Relaxed structures from a DFT study of the N-terminated rock-salt TiN(111) / fcc Cu(111) junction

They can include metastable forms and reference structures, such as a clean host or a free molecule. Learned potentials proposed many of the starting structures, and made any amorphous part.

The stack (Cu63N45Ti36), relaxed in r2SCAN under constraints:
144
Lattice="9.0472 0 0 -4.5236 7.8351 0 0 0 33" pbc="T T F"
N 0 0 6.5
N 3.016 0 6.5
N 6.031 0 6.5
N -1.508 2.612 6.5
N 1.508 2.612 6.5
N 4.524 2.612 6.5
N -3.016 5.223 6.5
N 0 5.223 6.5
N 3.016 5.223 6.5
Ti 1.508 0.871 7.716
Ti 4.524 0.871 7.716
Ti 7.539 0.871 7.716
Ti 0 3.482 7.716
Ti 3.016 3.482 7.716
Ti 6.031 3.482 7.716
Ti -1.508 6.094 7.716
Ti 1.508 6.094 7.716
Ti 4.524 6.094 7.716
N 0 1.741 8.931
N 3.016 1.741 8.931
N 6.031 1.741 8.931
N -1.508 4.353 8.931
N 1.508 4.353 8.931
N 4.524 4.353 8.931
N -3.016 6.964 8.931
N 0 6.964 8.931
N 3.016 6.964 8.931
Ti 0 0 10.147
Ti 3.016 0 10.147
Ti 6.031 0 10.147
Ti -1.508 2.612 10.147
Ti 1.508 2.612 10.147
Ti 4.524 2.612 10.147
Ti -3.016 5.223 10.147
Ti 0 5.223 10.147
Ti 3.016 5.223 10.147
N 1.508 0.871 11.354
N 4.524 0.871 11.354
N 7.539 0.872 11.355
N 0 3.484 11.356
N 3.016 3.483 11.354
N 6.033 3.482 11.356
N -1.509 6.093 11.356
N 1.507 6.093 11.355
N 4.525 6.094 11.355
Ti 0 1.739 12.56
Ti 3.016 1.742 12.56
Ti 6.026 1.739 12.563
Ti -1.508 4.354 12.565
Ti 1.513 4.35 12.563
Ti 4.521 4.355 12.56
Ti -3.015 6.972 12.563
Ti 0.002 6.967 12.56
Ti 3.016 6.966 12.558
N 6.034 0.001 13.779
N 1.508 2.616 13.779
N 4.527 2.611 13.779
N 7.536 2.608 13.771
N -3.018 5.229 13.771
N 0.006 5.224 13.771
N 3.014 5.227 13.779
N -1.511 7.834 13.779
N 4.522 7.834 13.779
Ti 1.507 0.887 15.12
Ti 4.512 0.864 15.12
Ti 7.536 0.882 15.093
Ti 0.009 3.487 15.124
Ti 3.03 3.478 15.121
Ti 6.03 3.476 15.124
Ti -1.513 6.102 15.124
Ti 1.502 6.088 15.092
Ti 4.535 6.094 15.092
N -0.002 1.74 16.03
N 3.016 1.742 16.034
N -1.507 4.354 15.991
N 4.523 4.358 16.03
N 0.004 6.964 16.03
N 6.032 1.722 16.083
N 1.526 4.364 16.082
N -3.033 6.976 16.082
N 3.016 6.966 16.102
Cu 6.548 0.195 17.685
Cu 2.588 5.584 17.688
Cu 4.426 7.292 17.685
Cu -0.619 1.926 17.838
Cu 4.987 4.799 17.839
Cu 0.148 6.343 17.839
Cu 3.011 1.741 17.909
Cu 5.728 2.459 17.857
Cu 1.036 3.743 17.858
Cu -1.512 4.355 17.888
Cu -2.25 6.869 17.858
Cu 0.278 0.892 19.828
Cu 6.885 1.549 19.827
Cu 3.641 4.543 19.828
Cu 1.249 5.198 19.828
Cu -3.619 6.327 19.827
Cu 3.013 6.97 19.764
Cu 0.597 7.64 19.827
Cu 2.689 0.341 19.888
Cu 4.39 2.168 19.886
Cu 1.96 2.729 19.887
Cu -0.441 3.346 19.872
Cu 6.125 3.938 19.871
Cu -1.17 5.788 19.872
Cu 7.887 0.535 21.908
Cu 5.458 1.155 21.927
Cu 3.01 1.747 21.946
Cu 0.567 2.334 21.939
Cu 7.186 2.954 21.934
Cu 4.738 3.57 21.938
Cu 2.298 4.165 21.928
Cu -0.123 4.761 21.935
Cu -2.557 5.363 21.934
Cu 4.044 5.967 21.907
Cu 1.623 6.579 21.907
Cu -0.8 7.173 21.939
Cu -3.251 7.758 21.928
Cu 6.484 0.135 23.993
Cu 4.048 0.737 23.993
Cu 1.612 1.34 23.993
Cu -0.824 1.943 23.993
Cu 5.788 2.545 23.993
Cu 3.352 3.148 23.993
Cu 0.916 3.751 23.993
Cu -1.52 4.353 23.993
Cu 5.092 4.956 23.993
Cu 2.656 5.559 23.993
Cu 0.22 6.162 23.993
Cu -2.216 6.764 23.993
Cu 4.396 7.367 23.993
Cu 2.656 0.336 26.069
Cu 0.22 0.938 26.069
Cu 6.832 1.541 26.069
Cu 4.396 2.144 26.069
Cu 1.96 2.746 26.069
Cu -0.476 3.349 26.069
Cu 6.136 3.952 26.069
Cu 3.7 4.554 26.069
Cu 1.264 5.157 26.069
Cu -1.172 5.76 26.069
Cu -3.608 6.362 26.069
Cu 3.004 6.965 26.069
Cu 0.568 7.568 26.069

The stack (Cu62N45Ti36), relaxed in r2SCAN under constraints:
143
Lattice="9.0472 0 0 -4.5236 7.8351 0 0 0 33" pbc="T T F"
N 0 0 6.5
N 3.016 0 6.5
N 6.031 0 6.5
N -1.508 2.612 6.5
N 1.508 2.612 6.5
N 4.524 2.612 6.5
N -3.016 5.223 6.5
N 0 5.223 6.5
N 3.016 5.223 6.5
Ti 1.508 0.871 7.716
Ti 4.524 0.871 7.716
Ti 7.539 0.871 7.716
Ti 0 3.482 7.716
Ti 3.016 3.482 7.716
Ti 6.031 3.482 7.716
Ti -1.508 6.094 7.716
Ti 1.508 6.094 7.716
Ti 4.524 6.094 7.716
N 0 1.741 8.931
N 3.016 1.741 8.931
N 6.031 1.741 8.931
N -1.508 4.353 8.931
N 1.508 4.353 8.931
N 4.524 4.353 8.931
N -3.016 6.964 8.931
N 0 6.964 8.931
N 3.016 6.964 8.931
Ti 0 0 10.147
Ti 3.016 0 10.147
Ti 6.031 0 10.147
Ti -1.508 2.612 10.147
Ti 1.508 2.612 10.147
Ti 4.524 2.612 10.147
Ti -3.016 5.223 10.147
Ti 0 5.223 10.147
Ti 3.016 5.223 10.147
N 1.508 0.872 11.356
N 4.524 0.871 11.357
N 7.539 0.87 11.357
N 0.001 3.482 11.356
N 3.015 3.482 11.356
N 6.031 3.481 11.355
N -1.506 6.095 11.355
N 1.508 6.095 11.357
N 4.522 6.096 11.355
Ti 0.002 1.74 12.564
Ti 3.017 1.745 12.563
Ti 6.033 1.741 12.564
Ti -1.508 4.353 12.556
Ti 1.505 4.353 12.563
Ti 4.523 4.353 12.556
Ti -3.016 6.965 12.556
Ti 0 6.967 12.564
Ti 3.014 6.965 12.564
N 0.002 0.003 13.774
N 3.017 0.009 13.775
N 6.031 0.001 13.772
N -1.501 2.607 13.775
N 1.508 2.612 13.783
N 4.521 2.613 13.774
N -3.016 5.224 13.765
N 0.001 5.221 13.774
N 3.008 5.221 13.775
Ti 1.525 0.864 15.122
Ti 4.522 0.88 15.138
Ti 7.546 0.871 15.138
Ti -0.016 3.474 15.123
Ti 3.016 3.504 15.122
Ti 6.032 3.488 15.113
Ti -1.51 6.095 15.113
Ti 1.504 6.091 15.138
Ti 4.527 6.094 15.114
N 6.038 1.749 16.022
N -1.508 4.35 16.022
N 4.52 4.357 16.021
N -3.011 6.968 16.022
N -0.009 6.969 16.02
N 3.018 6.957 16.021
N 0.022 1.741 16.086
N 3.006 1.762 16.087
N 1.497 4.336 16.085
Cu 1.515 2.608 17.548
Cu -0.216 0.865 17.813
Cu 3.891 1.99 17.811
Cu 0.858 4.975 17.813
Cu 6.35 1.53 17.879
Cu -1.814 4.263 17.879
Cu 4.602 4.666 17.879
Cu -2.781 6.743 17.879
Cu 2.678 6.795 17.879
Cu 0.021 7.338 17.879
Cu 2.5 1.575 19.763
Cu 0.119 2.275 19.764
Cu 1.914 3.986 19.765
Cu -3.014 5.223 19.841
Cu 7.423 0.431 19.852
Cu 4.966 0.986 19.851
Cu 6.743 2.85 19.875
Cu 4.305 3.36 19.873
Cu -0.535 4.658 19.873
Cu 3.625 5.796 19.875
Cu 1.19 6.417 19.851
Cu -1.314 7.023 19.876
Cu -3.762 7.653 19.874
Cu 6.032 0.001 21.93
Cu 3.584 0.613 21.916
Cu 1.152 1.217 21.908
Cu 7.785 1.816 21.916
Cu 5.347 2.401 21.942
Cu 2.897 3.003 21.908
Cu 0.477 3.621 21.909
Cu -1.959 4.231 21.932
Cu 4.644 4.806 21.932
Cu 2.204 5.412 21.916
Cu -0.228 6.044 21.942
Cu -2.684 6.635 21.932
Cu 3.929 7.23 21.943
Cu 2.198 0.196 23.989
Cu -0.237 0.799 23.989
Cu 6.374 1.401 23.989
Cu 3.938 2.004 23.989
Cu 1.502 2.607 23.989
Cu -0.933 3.21 23.989
Cu 5.678 3.812 23.989
Cu 3.242 4.415 23.989
Cu 0.806 5.018 23.989
Cu -1.629 5.62 23.989
Cu 4.982 6.223 23.989
Cu 2.546 6.826 23.989
Cu 0.11 7.428 23.989
Cu 7.418 0.397 26.064
Cu 4.982 1 26.064
Cu 2.546 1.602 26.064
Cu 0.11 2.205 26.064
Cu 6.722 2.808 26.064
Cu 4.286 3.41 26.064
Cu 1.85 4.013 26.064
Cu -0.585 4.616 26.064
Cu 6.026 5.218 26.064
Cu 3.59 5.821 26.064
Cu 1.154 6.424 26.064
Cu -1.281 7.027 26.064
Cu -3.717 7.629 26.064

One of the parted halves (N45Ti36), relaxed in r2SCAN with the first 36 atoms held:
81
Lattice="9.0472 0 0 -4.5236 7.8351 0 0 0 33" pbc="T T F"
N 0 0 6.5
N 3.016 0 6.5
N 6.031 0 6.5
N -1.508 2.612 6.5
N 1.508 2.612 6.5
N 4.524 2.612 6.5
N -3.016 5.223 6.5
N 0 5.223 6.5
N 3.016 5.223 6.5
Ti 1.508 0.871 7.716
Ti 4.524 0.871 7.716
Ti 7.539 0.871 7.716
Ti 0 3.482 7.716
Ti 3.016 3.482 7.716
Ti 6.031 3.482 7.716
Ti -1.508 6.094 7.716
Ti 1.508 6.094 7.716
Ti 4.524 6.094 7.716
N 0 1.741 8.931
N 3.016 1.741 8.931
N 6.031 1.741 8.931
N -1.508 4.353 8.931
N 1.508 4.353 8.931
N 4.524 4.353 8.931
N -3.016 6.964 8.931
N 0 6.964 8.931
N 3.016 6.964 8.931
Ti 0 0 10.147
Ti 3.016 0 10.147
Ti 6.031 0 10.147
Ti -1.508 2.612 10.147
Ti 1.508 2.612 10.147
Ti 4.524 2.612 10.147
Ti -3.016 5.223 10.147
Ti 0 5.223 10.147
Ti 3.016 5.223 10.147
N 1.508 0.87 11.37
N 4.523 0.87 11.37
N 7.539 0.87 11.37
N 0 3.482 11.37
N 3.015 3.482 11.37
N 6.031 3.481 11.37
N -1.507 6.094 11.37
N 1.508 6.094 11.37
N 4.523 6.094 11.37
Ti -0.001 1.741 12.607
Ti 3.015 1.74 12.608
Ti 6.031 1.74 12.609
Ti -1.51 4.352 12.608
Ti 1.507 4.351 12.609
Ti 4.523 4.352 12.608
Ti -3.016 6.963 12.606
Ti -0.002 6.963 12.609
Ti 3.017 6.964 12.61
N 3.016 0 13.725
N 6.031 0 13.724
N -1.508 2.611 13.724
N 1.508 2.612 13.724
N 4.523 2.611 13.725
N -3.016 5.223 13.724
N 0 5.223 13.725
N 3.015 5.223 13.724
N 4.523 7.834 13.725
Ti 1.508 0.87 15.267
Ti 4.524 0.871 15.268
Ti 7.54 0.87 15.268
Ti 0 3.482 15.268
Ti 3.016 3.482 15.268
Ti 6.032 3.482 15.267
Ti -1.507 6.094 15.268
Ti 1.508 6.094 15.268
Ti 4.524 6.094 15.268
N 0 1.741 16.007
N 3.016 1.741 16.007
N 6.032 1.741 16.008
N -1.507 4.353 16.007
N 1.508 4.353 16.008
N 4.524 4.352 16.007
N -3.015 6.964 16.007
N 0 6.964 16.008
N 3.016 6.964 16.008

One of the parted halves (Cu65), relaxed in r2SCAN with the first 26 atoms held:
65
Lattice="9.0472 0 0 -4.5236 7.8351 0 0 0 33" pbc="T T F"
Cu 8.278 0.212 24.033
Cu 5.842 0.815 24.033
Cu 3.406 1.417 24.033
Cu 0.97 2.02 24.033
Cu -1.465 2.623 24.033
Cu 5.146 3.225 24.033
Cu 2.71 3.828 24.033
Cu 0.274 4.431 24.033
Cu -2.161 5.033 24.033
Cu 4.45 5.636 24.033
Cu 2.014 6.239 24.033
Cu -0.422 6.841 24.033
Cu -2.857 7.444 24.033
Cu 3.058 0.011 26.109
Cu 0.622 0.614 26.109
Cu 7.234 1.216 26.109
Cu 4.798 1.819 26.109
Cu 2.362 2.422 26.109
Cu -0.074 3.024 26.109
Cu 6.538 3.627 26.109
Cu 4.102 4.23 26.109
Cu 1.666 4.833 26.109
Cu -0.77 5.435 26.109
Cu -3.205 6.038 26.109
Cu 3.406 6.641 26.109
Cu 0.97 7.243 26.109
Cu 8.272 0.219 17.841
Cu 5.837 0.822 17.839
Cu 3.402 1.425 17.842
Cu 0.966 2.026 17.843
Cu -1.471 2.629 17.842
Cu 5.142 3.232 17.841
Cu 2.705 3.835 17.844
Cu 0.27 4.437 17.844
Cu -2.167 5.04 17.841
Cu 4.446 5.643 17.84
Cu 2.01 6.246 17.839
Cu -0.426 6.849 17.841
Cu -2.862 7.451 17.841
Cu 3.053 0.015 19.897
Cu 0.617 0.617 19.897
Cu 7.228 1.22 19.897
Cu 4.793 1.824 19.896
Cu 2.356 2.426 19.897
Cu -0.079 3.028 19.898
Cu 6.533 3.632 19.898
Cu 4.098 4.234 19.897
Cu 1.661 4.838 19.897
Cu -0.775 5.44 19.897
Cu -3.21 6.043 19.897
Cu 3.4 6.645 19.896
Cu 0.965 7.248 19.895
Cu 4.446 0.415 21.964
Cu 2.01 1.017 21.966
Cu -0.425 1.62 21.965
Cu 6.186 2.223 21.965
Cu 3.75 2.826 21.965
Cu 1.315 3.429 21.966
Cu -1.121 4.03 21.966
Cu 5.491 4.635 21.966
Cu 3.055 5.237 21.965
Cu 0.619 5.839 21.965
Cu -1.816 6.442 21.966
Cu 4.794 7.045 21.965
Cu 2.358 7.647 21.965
